Relaxed structures: amorphous SiO2/HfO2 with an oxide layer of 75% Sr and 25% Gd

Each slab has the added oxide between SiO2 below and HfO2 above. Learned potentials melted, quenched and relaxed it. DFT then relaxed only its middle, for up to 12 steps.

A slab (Gd2Hf24O105Si24Sr6), relaxed in r2SCAN:
161
Lattice="10.5 0 0 0 10.5 0 0 0 29" pbc="T T F"
O 4.816 9.271 5.112
O 5.303 1.534 5.239
O 2.946 6.941 5.335
O 7.318 10.379 5.324
O 1.127 8.597 5.426
O 5.71 4.229 5.54
Si 5.718 0.02 5.686
O 1.994 0.681 5.756
O 5.503 6.865 5.82
Si 4.252 7.87 5.828
O 0.053 6.23 5.903
O 7.854 5.862 6.038
Si 1.434 7.113 6.021
O 9.991 10.393 6.029
Si 5.011 2.874 6.121
O 3.381 3.003 6.087
O 0.699 2.908 6.196
Si 8.499 0.38 6.335
O 8.59 2.023 6.313
Si 6.28 5.552 6.327
Si 1.025 9.971 6.255
Si 2.096 2.129 6.512
Si 9.253 5.872 6.87
Si 9.8 2.844 7.043
O 5.594 0.103 7.309
O 3.852 8.416 7.295
O 9.397 4.352 7.409
O 1.685 7.072 7.641
O 5.571 2.79 7.665
O 1.512 9.627 7.785
O 8.112 10.235 7.779
O 6.005 5.307 7.928
O 2.183 1.842 8.116
O 9.069 6.907 8.134
Si 2.499 8.381 8.177
O 10.091 1.973 8.38
Si 6.66 10.375 8.491
Si 5.738 3.947 8.804
Si 0.962 1.704 9.25
O 6.12 9.204 9.42
O 6.775 1.116 9.569
O 4.326 4.014 9.601
Si 8.919 7.369 9.661
O 2.907 8.391 9.709
O 6.928 3.864 9.892
O 7.348 7.313 9.95
O 9.539 8.856 9.861
O 0.865 0.272 10.072
O 1.069 2.786 10.436
Si 10.066 10.079 10.807
O 9.024 0.828 10.921
O 3.499 6.137 10.899
O 9.52 6.438 10.902
Si 6.607 8.48 10.876
Si 7.418 0.902 11.044
Si 3.576 7.764 11.024
Si 3.972 4.595 11.058
O 5.113 8.042 11.402
Si 6.822 3.794 11.507
O 7.011 9.934 11.666
O 2.804 3.914 11.85
O 6.995 2.229 11.931
O 5.358 4.44 11.943
Si 1.454 2.983 12.034
O 7.842 4.799 12.242
Si 8.539 6.296 12.259
O 7.435 7.515 12.33
O 2.713 8.222 12.27
O 10.351 9.502 12.29
Sr 1.21 6.177 12.562
O 1.964 1.653 12.776
O 0.422 3.865 12.868
Gd 1.847 10.054 13.097
O 9.431 6.388 13.58
Sr 5.26 6.578 13.57
O 2.991 5.877 14.019
Sr 8.639 8.778 14.305
Sr 9.911 4.207 15.134
O 6.431 8.065 15.067
O 2.447 10.174 15.084
O 8.33 0.573 15.228
O 0.098 1.939 15.668
Sr 2.54 2.045 15.661
O 1.165 7.421 15.748
O 4.847 5.858 15.899
Hf 2.665 6.164 15.889
Si 9.668 0.747 16.177
O 4.962 2.689 16.153
O 1.666 4.376 16.346
O 10.368 9.778 16.278
O 3.591 8.045 16.474
Gd 6.729 1.318 16.557
O 7.445 3.826 16.659
Hf 5.546 7.862 16.73
Hf 1.811 9.141 16.696
Hf 5.548 4.363 16.944
O 6.118 9.749 17.345
O 2.403 0.446 17.692
O 8.989 1.092 17.656
O 6.622 6.349 17.726
O 9.926 5.089 17.791
O 2.879 5.766 18.05
Hf 1.234 4.509 18.374
Hf 8.143 4.65 18.5
O 6.209 1.471 18.679
O 1.595 8.337 18.665
O 5.994 4.215 18.92
O 0.839 2.64 19.029
O 3.551 2.897 19.19
O 4.703 8.187 19.152
Hf 6.082 9.939 19.34
Hf 2.39 1.246 19.433
Hf 9.506 1.503 19.587
O 8.473 3.142 19.609
Hf 2.779 7.032 19.582
O 7.263 8.366 19.577
Hf 6.096 6.721 19.701
Sr 9.724 8.152 19.68
Hf 5.338 2.622 19.921
O 1.131 5.766 20.02
O 7.876 5.783 20.139
O 0.673 0.32 20.158
O 7.944 0.289 20.175
O 4.353 0.489 20.162
O 4.355 5.808 20.266
O 2.586 1.705 21.776
O 6.082 1.701 21.777
O 9.586 1.7 21.782
O 2.588 6.955 21.784
O 6.083 6.951 21.787
O 9.583 6.95 21.786
O 2.58 4.428 21.979
O 6.082 4.427 21.978
O 9.586 4.424 21.977
O 2.582 9.679 21.981
O 6.084 9.674 21.977
O 9.583 9.675 21.973
Hf 0.832 0.291 22.263
Hf 4.335 0.288 22.264
Hf 7.833 0.29 22.263
Hf 0.833 5.539 22.271
Hf 4.332 5.541 22.271
Hf 7.835 5.54 22.269
Hf 2.583 2.952 23.363
Hf 6.081 2.953 23.361
Hf 9.584 2.954 23.364
Hf 2.583 8.204 23.368
Hf 6.084 8.202 23.368
Hf 9.584 8.207 23.366
O 0.841 1.658 23.736
O 4.335 1.658 23.736
O 7.826 1.662 23.733
O 0.84 6.911 23.74
O 4.334 6.908 23.746
O 7.835 6.91 23.742
O 0.831 4.098 23.796
O 4.329 4.099 23.792
O 7.835 4.101 23.789
O 4.335 9.348 23.789
O 0.829 9.352 23.79
O 7.834 9.352 23.789

A slab (Gd2Hf24O105Si24Sr6), relaxed in r2SCAN:
161
Lattice="10.5 0 0 0 10.5 0 0 0 29" pbc="T T F"
O 3.835 1.949 5.2
O 5.42 7.312 5.199
O 4.566 9.791 5.282
O 4.214 4.76 5.447
O 7.179 9.641 5.36
O 2.009 0.063 5.633
O 2.869 7.014 5.738
O 0.617 8.298 5.69
O 9.753 10.49 5.692
Si 3.579 0.453 5.843
O 0.619 5.64 5.826
Si 5.799 8.831 5.765
Si 4.319 6.324 5.942
O 7.817 1.751 6.049
Si 3.627 3.347 6.046
Si 8.202 0.136 6.172
O 2.006 3.444 6.224
Si 0.658 9.84 6.188
O 9.778 3.491 6.334
Si 1.352 7.005 6.286
Si 0.667 4.243 6.656
Si 8.435 2.931 7.034
O 3.978 0.544 7.421
O 4.425 3.103 7.442
O 5.976 8.555 7.358
O 4.625 6.351 7.545
O 7.401 4.099 7.557
O 0.725 9.852 7.797
O 8.092 10.269 7.767
O 1.272 7.04 7.92
Si 4.677 1.736 8.28
O 0.771 4.534 8.255
O 8.822 2.155 8.401
Si 5.634 7.336 8.371
O 6.238 1.427 8.604
Si 7.788 0.97 8.815
Si 7.782 5.084 8.847
O 6.863 6.361 8.821
O 9.273 5.824 8.938
Si 0.424 5.969 8.864
Si 1.127 10.091 9.37
O 1.38 1.189 9.629
O 4.965 8.13 9.595
O 3.975 1.763 9.71
O 2.51 9.323 9.757
O 7.371 4.285 10.196
O 8.064 0.368 10.282
O 2.23 3.629 10.259
Si 2.537 2.049 10.388
O 1.007 6.061 10.366
O 10.411 9.648 10.376
Si 3.808 8.743 10.575
Si 1.513 4.713 11.226
O 5.082 5.362 11.164
Si 8.981 9.852 11.203
Si 6.244 4.239 11.399
O 3.32 7.418 11.354
O 4.46 9.793 11.613
O 5.645 2.788 11.677
O 8.353 8.453 11.655
O 2.745 1.623 11.925
O 0.191 4.192 11.902
Si 3.992 6.153 12.118
Sr 9.395 6.255 12.231
O 2.647 5.199 12.307
Hf 4.783 1.167 12.448
O 9.258 0.242 12.598
O 7.122 4.714 12.694
O 6.624 0.333 13.029
Sr 0.55 2.122 13.097
O 8.309 2.446 13.495
O 4.577 6.574 13.524
Sr 6.4 8.29 13.467
Si 8.046 0.816 13.639
Si 7.711 3.89 14.004
O 4.414 1.589 14.255
O 8.959 4.863 14.303
O 10.48 6.87 14.654
O 0.903 3.832 14.762
Sr 2.284 5.839 14.878
O 7.93 7.229 15.02
O 8.277 0.325 15.139
O 6.747 3.745 15.241
O 0.851 1.073 15.335
Si 9.148 6.181 15.279
Sr 0.394 9.227 15.623
Gd 4.912 2.79 15.977
O 2.421 7.886 16.136
Hf 0.783 2.708 16.263
O 3.147 4.063 16.476
O 9.102 5.618 16.822
O 9.528 2.737 17.322
Gd 8.158 0.712 17.422
Sr 7.713 7.724 17.517
O 9.44 9.423 17.56
O 4.269 1.76 17.784
O 6.746 2.606 17.766
O 6.59 5.599 17.838
O 6.527 9.783 17.761
Hf 8.011 4.191 17.959
O 1.338 5.95 17.955
Hf 2.539 7.801 18.022
O 1.449 9.641 18.011
O 1.675 2.5 18.133
Hf 2.756 4.503 18.377
O 3.857 6.31 18.535
O 3.891 9.228 18.529
Hf 2.886 0.568 18.63
O 9.524 0.84 19.346
Hf 10.418 9.455 19.338
O 9.467 4.31 19.39
O 9.413 7.613 19.433
Hf 5.516 2.332 19.456
Hf 0.112 2.488 19.509
O 4.333 4.024 19.483
Hf 5.551 5.783 19.49
Hf 5.613 9.62 19.478
Hf 0.09 6.06 19.555
O 6.339 7.699 19.835
O 6.833 4.139 19.928
O 1.444 7.739 19.909
O 4.255 0.747 20.03
O 1.457 0.809 20.023
O 6.797 0.778 19.961
O 1.469 4.26 19.996
O 0.304 2.473 21.602
O 5.549 2.489 21.601
O 0.307 5.976 21.604
O 5.553 5.979 21.601
O 0.301 9.482 21.597
O 5.551 9.477 21.594
O 2.828 2.483 21.801
O 8.078 2.483 21.796
O 2.831 5.98 21.797
O 8.083 5.977 21.791
O 2.828 9.482 21.789
O 8.075 9.478 21.8
Hf 1.713 0.731 22.083
Hf 6.965 0.731 22.083
Hf 1.715 4.231 22.088
Hf 6.962 4.231 22.086
Hf 1.715 7.731 22.081
Hf 6.964 7.726 22.082
Hf 4.299 2.482 23.187
Hf 9.549 2.478 23.184
Hf 4.3 5.981 23.186
Hf 9.548 5.977 23.184
Hf 4.299 9.48 23.177
Hf 9.551 9.478 23.182
O 5.591 0.733 23.549
O 0.342 0.726 23.556
O 3.152 0.729 23.608
O 8.402 0.732 23.61
O 0.342 4.226 23.558
O 3.151 4.234 23.618
O 5.593 4.234 23.561
O 8.401 4.231 23.612
O 0.342 7.733 23.55
O 3.152 7.735 23.608
O 5.593 7.731 23.553
O 8.402 7.724 23.61

A slab (Gd2Hf24O105Si24Sr6), relaxed in r2SCAN:
161
Lattice="10.5 0 0 0 10.5 0 0 0 29" pbc="T T F"
O 3.696 0.195 5.182
O 1.957 2.213 5.22
O 0.95 10.071 5.269
O 6.264 9.827 5.383
Si 2.177 0.62 5.642
O 9.173 5.46 5.646
O 7.103 7.134 5.556
O 8.821 9.131 5.565
O 6.562 4.452 5.65
O 1.336 4.87 5.736
O 0.394 7.495 5.897
Si 5.102 0.3 6.039
O 3.919 3.954 5.995
Si 7.304 8.705 6.01
Si 2.313 3.588 6.086
Si 7.601 5.665 6.093
Si 10.387 9.056 6.053
O 5.554 1.892 6.159
Si 0.138 5.901 6.247
Si 5.445 3.518 6.453
O 2.238 0.575 7.251
O 4.855 10.169 7.523
O 2.057 3.175 7.634
O 6.982 8.707 7.624
O 10.259 9.547 7.596
O 7.612 5.646 7.715
O 0.058 5.784 7.861
O 5.776 3.847 8.043
Si 1.889 1.726 8.318
O 4.657 7.613 8.428
Si 5.565 8.991 8.389
O 0.335 1.472 8.715
Si 6.919 4.729 8.847
Si 10.296 10.442 8.924
O 2.012 7.077 8.989
Si 0.654 6.185 9.309
O 2.883 1.28 9.491
Si 3.446 7.515 9.583
O 7.95 3.927 9.711
O 8.974 0.013 9.826
O 5.851 5.517 9.772
O 5.903 9.549 9.87
O 0.993 9.964 9.976
O 10.059 7.176 10.052
O 0.929 4.936 10.27
O 3.299 9.026 10.259
Si 2.484 10.443 10.41
Sr 9.789 3.136 10.732
O 3.72 6.323 10.742
Si 4.853 5.096 10.926
O 4.023 3.632 11.182
O 5.259 1.231 11.313
Si 5.88 10.181 11.379
Si 9.388 7.443 11.493
Si 8.976 10.454 11.503
O 7.821 6.989 11.594
O 2.753 0.818 11.784
Si 3.967 2.008 11.868
O 9.551 8.98 11.935
O 7.412 10.412 11.888
O 9.748 1.167 12.165
O 5.674 5.352 12.277
Sr 2.11 5.157 12.374
O 5.258 9.303 12.536
O 10.22 6.56 12.626
Si 6.997 6.154 12.752
O 8.123 5.003 13.199
O 3.734 2.368 13.436
O 0.127 4.101 13.389
Si 9.658 5.346 13.593
O 6.636 6.991 14.044
O 5.967 3.383 14.404
O 3.497 4.78 14.431
Gd 6.597 9.283 14.355
Si 4.36 3.437 14.568
O 7.724 0.6 14.762
Sr 9.734 1.977 14.759
O 9.677 5.856 15.147
O 5.175 0.061 15.364
Hf 6.386 1.701 15.679
Sr 2.84 0.664 15.787
Sr 7.041 5.264 15.852
O 4.301 2.678 16.033
Sr 1.714 5.11 16.031
O 0.72 7.803 16.014
O 8.339 8.019 15.991
O 1.147 2.596 16.136
Si 9.729 7.231 16.119
O 7.98 2.941 16.159
O 9.682 6.658 17.684
O 2.658 9.423 17.672
O 6.264 1.56 17.757
O 2.631 6.73 17.822
O 6.427 6.733 17.806
O 6.418 9.381 17.803
O 2.768 4.075 17.901
O 6.228 4.069 17.887
O 9.849 4.056 17.885
O 9.755 1.507 17.964
O 2.843 1.56 18.019
Gd 4.55 8.139 18.049
O 9.805 9.193 18.003
Hf 0.999 2.773 18.159
Hf 8.137 2.897 18.203
Hf 1.114 8.196 18.165
Hf 7.981 8.214 18.229
Hf 4.481 2.938 18.252
Hf 6.296 0.247 19.394
Hf 9.811 5.446 19.432
Hf 2.762 5.479 19.441
Hf 6.27 5.488 19.423
Hf 2.795 0.199 19.465
Hf 9.801 0.168 19.46
O 8.047 4.396 19.614
O 4.537 9.675 19.597
O 1.037 4.358 19.663
O 4.508 4.375 19.678
O 1.1 9.584 19.682
O 8.012 9.63 19.716
O 7.97 1.644 19.849
O 0.958 6.907 19.806
O 4.542 6.856 19.846
O 8.076 6.917 19.842
O 1.025 1.59 19.876
O 4.623 1.683 19.864
O 2.779 0.496 21.528
O 6.284 0.496 21.528
O 9.783 0.496 21.529
O 2.787 5.747 21.528
O 6.289 5.746 21.524
O 9.784 5.745 21.527
O 2.788 3.023 21.728
O 6.29 3.025 21.725
O 9.787 3.024 21.726
O 2.787 8.275 21.722
O 6.286 8.274 21.719
O 9.787 8.274 21.722
Hf 1.036 1.912 22.014
Hf 4.539 1.914 22.012
Hf 8.037 1.911 22.014
Hf 1.037 7.163 22.009
Hf 4.536 7.162 22.008
Hf 8.037 7.162 22.007
Hf 2.788 4.498 23.114
Hf 6.29 4.501 23.112
Hf 9.787 4.498 23.114
Hf 2.785 9.749 23.112
Hf 6.285 9.746 23.111
Hf 9.785 9.748 23.112
O 1.034 0.543 23.486
O 4.534 0.545 23.484
O 8.035 0.545 23.489
O 1.036 3.352 23.542
O 4.54 3.354 23.539
O 8.038 3.355 23.539
O 1.038 5.793 23.483
O 4.539 5.794 23.481
O 8.037 5.797 23.485
O 1.036 8.603 23.534
O 4.537 8.602 23.535
O 8.034 8.603 23.531

A slab (Gd2Hf24O105Si24Sr6), relaxed in r2SCAN:
161
Lattice="10.5 0 0 0 10.5 0 0 0 29" pbc="T T F"
O 6.327 1.685 5.248
O 8.274 3.358 5.167
O 5.627 4.313 5.482
O 10.084 5.055 5.576
O 4.597 10.316 5.608
O 1.891 0.118 5.707
Si 6.782 3.162 5.739
O 0.167 2.249 5.881
Si 9.652 3.538 6.023
O 1.067 7.062 6.029
O 9.02 7.674 6.048
O 9.786 10.264 6.008
O 7.184 9.766 6.11
Si 5.993 0.391 6.176
O 3.271 8.268 6.248
O 3.303 5.57 6.323
Si 3.222 9.884 6.328
Si 0.534 0.724 6.41
Si 10.114 6.482 6.386
Si 8.67 9.215 6.539
Si 4.653 4.762 6.748
Si 2.508 6.942 6.74
O 6.888 3.154 7.367
O 4.352 3.371 7.584
O 9.363 3.619 7.606
O 5.704 0.952 7.7
O 5.41 5.811 7.714
O 3.261 10.345 7.88
O 0.81 0.624 8.04
O 9.987 6.098 7.978
Si 5.638 2.513 8.173
O 8.748 9.251 8.16
O 2.224 7.022 8.333
Si 9.175 4.836 8.645
O 6.569 7.898 8.658
Si 2.168 0.381 8.93
O 7.698 5.417 8.909
Si 6.348 6.304 8.914
Si 7.68 8.851 9.279
O 5.855 2.702 9.734
O 2.712 1.629 9.75
Si 1.828 7.87 9.803
O 10.029 4.391 9.926
O 2.181 9.528 9.874
O 7.086 10.223 9.901
O 0.246 8.089 10.269
O 5.711 6.149 10.419
O 8.275 7.912 10.453
O 2.608 7.239 11.041
Si 0.157 3.614 11.195
Si 2.765 2.165 11.271
Si 5.855 2.659 11.342
O 1.864 3.527 11.261
O 10.062 2.177 11.432
Si 9.555 8.335 11.358
Si 7.236 10.427 11.503
O 4.312 2.318 11.74
O 7.001 1.563 11.826
O 8.825 9.889 11.865
O 6.123 4.094 11.985
Si 6.038 5.724 11.966
Sr 3.753 9.147 12.191
O 2.265 0.984 12.259
O 6.141 9.616 12.311
O 10.4 4.649 12.405
O 7.427 6.226 12.57
O 9.782 7.491 12.703
Sr 2.112 5.633 12.945
O 4.827 6.313 12.94
Gd 9.323 1.759 13.464
Hf 9.04 5.549 13.593
Si 1.801 1.034 13.859
O 0.49 0.079 14.013
Sr 7.776 8.541 13.979
O 1.263 2.541 14.14
O 8.316 3.786 14.161
O 3.039 7.641 14.235
Si 4.558 7.059 14.454
O 8.038 0.355 14.643
O 2.998 0.287 14.669
O 5.556 8.244 14.815
O 0.329 5.552 14.899
O 8.274 6.429 15.263
Gd 1.569 9.092 15.536
O 2.807 4.129 15.586
O 4.738 5.882 15.562
O 9.722 2.226 15.75
O 5.552 3.321 15.693
O 9.812 8.665 15.68
Sr 5.325 0.257 15.908
Hf 0.799 3.619 15.877
Si 4.336 4.337 16.129
Hf 7.83 3.47 16.185
Hf 9.154 0.173 16.271
Hf 9.861 6.725 16.435
O 0.67 0.165 16.85
O 9.651 4.553 16.914
O 7.67 1.674 17.073
O 1.223 7.59 17.185
Sr 6.219 7.004 17.343
O 7.806 9.641 17.358
O 4.573 8.876 17.498
O 1.494 2.731 17.615
O 7.012 4.338 17.701
O 4.258 4.581 17.762
O 8.733 7.162 18.062
O 5.291 0.838 18.396
Hf 0.919 0.959 18.619
Hf 7.153 0.928 18.831
O 9.472 0.267 18.893
O 1.257 5.613 19.037
O 2.506 10.379 18.989
Hf 1.677 7.51 19.101
Hf 8.703 8.9 19.134
Hf 4.414 9.66 19.202
Hf 5.547 4.168 19.285
Sr 8.789 4.983 19.299
Hf 1.881 3.802 19.352
O 6.374 5.848 19.608
O 6.85 9.45 19.645
O 0.288 2.634 19.817
O 6.936 2.662 19.83
O 3.481 7.876 19.842
O 3.603 3.068 19.877
O 10.46 8.089 19.866
O 1.705 4.039 21.496
O 5.207 4.043 21.497
O 8.698 4.044 21.498
O 1.705 9.288 21.491
O 5.206 9.292 21.492
O 8.697 9.292 21.492
O 1.708 1.513 21.686
O 5.21 1.515 21.692
O 8.708 1.516 21.69
O 1.708 6.762 21.689
O 5.208 6.764 21.693
O 8.707 6.765 21.69
Hf 3.458 2.628 21.978
Hf 6.958 2.633 21.981
Hf 10.458 2.628 21.978
Hf 3.459 7.877 21.975
Hf 6.957 7.882 21.978
Hf 10.458 7.876 21.974
Hf 1.708 0.041 23.074
Hf 5.209 0.042 23.078
Hf 8.707 0.043 23.076
Hf 1.708 5.291 23.078
Hf 5.209 5.293 23.082
Hf 8.706 5.294 23.081
O 10.457 3.998 23.449
O 3.457 9.246 23.446
O 10.455 9.247 23.444
O 3.457 1.187 23.504
O 6.959 1.19 23.504
O 10.459 1.188 23.503
O 3.458 3.997 23.451
O 6.955 3.999 23.459
O 3.457 6.439 23.506
O 6.959 6.441 23.506
O 10.459 6.439 23.504
O 6.956 9.248 23.454

A slab (Gd2Hf24O105Si24Sr6), relaxed in r2SCAN:
161
Lattice="10.5 0 0 0 10.5 0 0 0 30" pbc="T T F"
O 10.432 10.447 5.466
O 2.629 0.649 5.567
O 0.204 5.222 5.564
O 7.85 9.579 5.59
O 0.784 2.546 5.745
O 2.8 4.302 5.684
O 5.471 4.987 5.796
O 8.093 5.905 5.755
O 6.049 7.687 5.949
O 9.876 7.841 5.918
Si 1.084 0.961 6.048
O 5.212 10.276 5.963
Si 1.238 4.073 6.146
Si 9.383 9.387 6.16
O 4.524 2.376 6.28
Si 6.55 6.152 6.262
Si 9.622 6.257 6.265
Si 6.425 9.243 6.347
Si 4.026 0.804 6.436
Si 4.257 4.004 6.379
O 1.032 0.646 7.636
O 1.184 4.244 7.757
O 9.28 9.691 7.765
O 4.113 4.438 7.937
O 6.723 6.075 7.857
O 9.85 6.064 7.884
O 6.734 9.429 7.95
O 3.598 0.367 7.969
Si 8.024 10.09 8.713
Si 2.177 0.593 8.758
O 7.815 1.216 8.803
Si 0.467 5.274 8.777
O 4.067 7.325 8.803
Si 5.556 6.615 9.033
O 5.628 2.714 9.083
O 1.562 6.514 9.077
O 2.147 9.365 9.212
Si 4.668 3.96 9.368
Si 2.573 7.784 9.453
Si 7.106 2.319 9.811
O 7.935 3.766 9.818
O 1.955 1.605 9.962
O 5.341 5.297 9.979
O 6.319 7.672 9.96
O 10.373 4.651 10.137
O 8.331 9.248 10.082
O 3.541 3.596 10.477
O 8.517 6.391 10.537
Si 7.757 7.814 10.639
Si 8.829 4.786 10.702
O 2.602 7.655 11.107
Si 2.819 2.287 11.191
O 7.073 1.712 11.266
O 3.973 1.158 11.498
O 0.31 9.143 11.749
O 7.525 8.182 12.207
Si 1.677 8.534 12.185
O 8.711 4.376 12.271
O 5.292 9.544 12.37
O 2.123 2.86 12.483
Sr 3.033 5.351 12.601
Si 4.037 0.035 12.689
O 5.234 6.841 12.733
Sr 8.971 10.262 12.724
O 2.682 9.672 12.813
Si 6.043 8.22 12.912
Sr 6.019 2.428 13.256
O 1.49 7.384 13.374
Si 8.935 4.692 13.872
O 4.825 4.383 13.984
O 10.271 5.604 13.985
O 4.304 0.811 14.062
O 7.689 1.177 14.341
O 7.662 5.449 14.525
Si 0.282 7.079 14.456
O 6.35 8.255 14.506
Hf 5.609 6.017 14.617
O 9.637 8.217 14.584
O 9.133 3.331 14.722
O 10.274 0.904 14.81
Sr 2.077 1.878 14.917
Si 8.92 1.718 15.223
O 3.941 6.803 15.421
Sr 4.603 9.528 15.774
O 0.908 7.046 15.941
Gd 7.849 7.909 16.288
Gd 0.252 9.625 16.273
O 2.402 10.178 16.266
O 2.082 3.486 16.543
O 6.195 6.321 16.601
O 8.588 9.917 16.573
O 8.584 1.892 16.812
Sr 7.649 4.064 17.104
Hf 4.193 6.478 17.36
O 6.452 9.26 17.723
O 4.704 4.478 17.815
O 0.782 0.904 17.855
Hf 0.716 6.5 17.889
O 3.865 8.465 17.901
O 9.261 7.577 17.968
Hf 7.758 0.383 18.101
O 9.919 5.007 18.111
O 3.541 1.548 18.23
Hf 2.845 3.506 18.233
O 2.512 5.693 18.186
O 6.385 1.876 18.346
O 0.998 8.628 18.265
Hf 2.452 10.184 18.343
O 5.168 6.744 19.256
O 7.381 4.697 19.37
Hf 5.345 8.751 19.376
O 9.214 10.342 19.436
Hf 0.173 1.559 19.614
Hf 5.001 1.47 19.681
Hf 5.511 4.831 19.67
Hf 9.821 8.345 19.742
O 4.031 10.163 19.79
O 9.265 2.925 19.915
O 1.589 3.07 19.875
Hf 9.325 4.919 20.013
O 0.606 6.708 19.953
O 6.595 10.396 20.023
O 4.331 3.291 20.129
O 1.433 10.442 20.137
O 8.487 6.926 20.547
O 5.605 8.448 21.47
O 0.271 4.923 21.646
O 5.565 5.32 21.638
O 0.298 8.553 21.705
O 2.832 8.574 21.742
O 0.35 1.504 21.751
O 5.644 1.609 21.799
O 2.91 5.112 21.801
O 2.849 1.456 21.887
Hf 2.009 3.32 22.029
Hf 1.803 6.775 22.047
Hf 6.836 10.269 22.035
O 8.104 4.813 22.091
Hf 1.721 10.271 22.112
Hf 7.045 6.639 22.218
O 8.08 8.665 22.262
O 8.155 1.181 22.687
Hf 6.957 3.118 23.177
Hf 4.319 8.547 23.156
Hf 9.683 4.998 23.275
Hf 4.439 5.248 23.31
Hf 9.741 8.34 23.313
Hf 4.371 1.361 23.409
Hf 9.916 1.661 23.408
O 3.595 3.325 23.479
O 0.68 3.324 23.555
O 0.489 6.751 23.617
O 3.176 6.865 23.646
O 5.668 7.077 23.592
O 5.614 10.084 23.605
O 8.549 6.691 23.736
O 3.065 10.208 23.718
O 0.088 10.235 23.761
O 8.767 3.271 24.117
O 6.128 4.604 24.096
O 5.897 2.051 24.417

A slab (Gd2Hf24O105Si24Sr6), relaxed in r2SCAN:
161
Lattice="10.5 0 0 0 10.5 0 0 0 29" pbc="T T F"
O 8.019 7.15 5.131
O 6.321 9.27 5.236
O 5.318 6.712 5.383
O 4.869 4.063 5.524
O 8.17 0.663 5.586
Si 6.573 7.713 5.709
O 5.598 1.404 5.758
O 0.346 6.641 5.778
O 3.066 2.214 5.936
Si 6.651 0.181 6.023
O 2.818 5.676 6.029
Si 4.449 5.534 6.123
O 0.367 1.914 6.174
Si 9.285 6.987 6.17
Si 4.62 2.615 6.256
O 8.524 3.012 6.355
Si 9.27 1.555 6.451
O 1.88 10.378 6.501
Si 1.857 1.486 6.733
Si 1.638 6.504 6.78
O 9.398 8.479 6.822
O 8.886 5.684 7.052
O 2.342 7.92 7.1
O 6.735 7.722 7.329
Si 8.494 4.187 7.468
O 6.513 10.289 7.621
O 4.791 5.529 7.719
Si 1.972 9.331 7.735
O 9.37 0.597 7.775
O 4.869 2.918 7.857
Si 9.541 9.507 8.078
O 7.057 4.287 8.168
O 1.124 5.967 8.246
O 2.27 1.735 8.321
Si 6.81 8.898 8.439
O 9.59 3.572 8.496
Si 5.484 4.293 8.513
O 0.569 9.319 8.571
O 3.149 9.835 8.727
O 8.33 9.104 9.072
Si 1.937 2.394 9.748
O 2.346 3.977 9.694
Si 1.439 5.357 9.723
O 5.964 8.433 9.691
Si 9.778 3.51 10.122
O 5.256 4.478 10.085
O 0.414 2.32 10.268
Si 3.225 10.309 10.292
O 0.056 4.937 10.473
O 2.182 6.544 10.48
O 2.765 1.327 10.677
O 8.518 3.253 11.015
O 4.7 10.19 10.95
O 2.274 9.212 11.085
Si 5.444 8.72 11.201
O 4.296 7.622 11.474
Si 2.69 7.613 11.559
Sr 7.34 1.184 11.665
Si 5.381 4.232 11.691
O 5.526 2.674 12.011
O 6.508 8.92 12.349
O 6.398 5.281 12.469
O 4.146 4.771 12.684
O 9.346 10.366 12.738
O 1.948 7.537 12.948
Gd 0.894 9.666 13.014
Sr 8.594 4.418 13.384
O 1.761 0.946 13.842
O 8.428 2.136 13.799
Sr 3.748 2.372 13.807
Si 5.242 5.538 13.834
Si 8.78 0.604 14.081
O 5.127 7.127 14.094
O 7.287 10.487 14.406
Hf 6.47 8.641 14.483
O 10.308 4.618 14.981
O 6.425 4.926 14.952
O 4.065 4.944 15.13
O 1.102 9.078 15.096
Sr 2.349 6.881 15.306
O 9.707 0.313 15.371
O 7.897 7.859 15.505
O 5.283 2.623 15.63
Hf 1.372 0.553 15.783
O 5.301 9.312 15.91
Si 5.293 4.175 15.954
O 3.309 0.492 16.151
Sr 7.22 1.466 16.541
Gd 9.788 8.684 16.522
O 0.684 2.227 16.694
Hf 10.332 4.122 16.796
O 0.476 6.794 16.796
Si 4.391 10.132 16.974
O 5.501 4.592 17.485
Sr 7.068 6.605 17.642
O 0.833 10.117 17.598
O 8.891 2.794 17.7
O 5.337 0.613 17.872
O 8.67 0 17.998
O 9.049 5.228 17.999
O 3.729 9.073 18.023
O 1.315 4.594 18.169
Hf 10.243 1.358 18.412
O 9.302 7.888 18.676
Hf 0.367 6.53 18.768
O 4.811 6.61 19.045
O 1.711 1.477 19.109
O 6.641 8.488 19.087
O 1.673 7.887 19.332
O 3.887 2.838 19.427
O 6.612 2.883 19.434
Hf 1.766 9.844 19.445
Hf 5.064 4.614 19.527
Hf 8.567 3.983 19.572
Hf 8.383 9.412 19.622
Hf 5.295 1.442 19.677
Hf 1.859 3.436 19.747
Hf 4.818 8.399 19.67
O 10.233 2.791 19.85
O 6.954 5.288 20.121
O 10.301 10.366 20.086
O 6.839 0.207 20.246
O 3.193 5.039 20.24
O 10.208 5.325 20.242
O 3.635 10.364 20.183
O 1.598 3.959 21.788
O 5.093 3.961 21.791
O 8.603 3.963 21.791
O 1.593 9.21 21.783
O 5.103 9.211 21.784
O 8.598 9.213 21.783
O 1.602 1.238 21.971
O 5.096 1.239 21.977
O 8.599 1.238 21.977
O 1.599 6.485 21.981
O 5.098 6.487 21.979
O 8.597 6.487 21.979
Hf 3.348 0.121 22.262
Hf 6.848 0.122 22.265
Hf 10.35 0.119 22.264
Hf 3.348 5.368 22.273
Hf 6.847 5.371 22.27
Hf 10.348 5.369 22.273
Hf 1.601 2.703 23.369
Hf 5.097 2.704 23.372
Hf 8.601 2.704 23.37
Hf 1.598 7.954 23.368
Hf 5.099 7.956 23.367
Hf 8.598 7.958 23.368
O 3.344 3.994 23.747
O 6.848 3.997 23.741
O 10.353 3.997 23.748
O 3.346 9.245 23.73
O 10.347 9.248 23.738
O 6.85 9.251 23.739
O 3.348 1.551 23.797
O 6.848 1.557 23.793
O 10.352 1.554 23.79
O 3.35 6.805 23.799
O 6.847 6.808 23.797
O 10.346 6.807 23.796
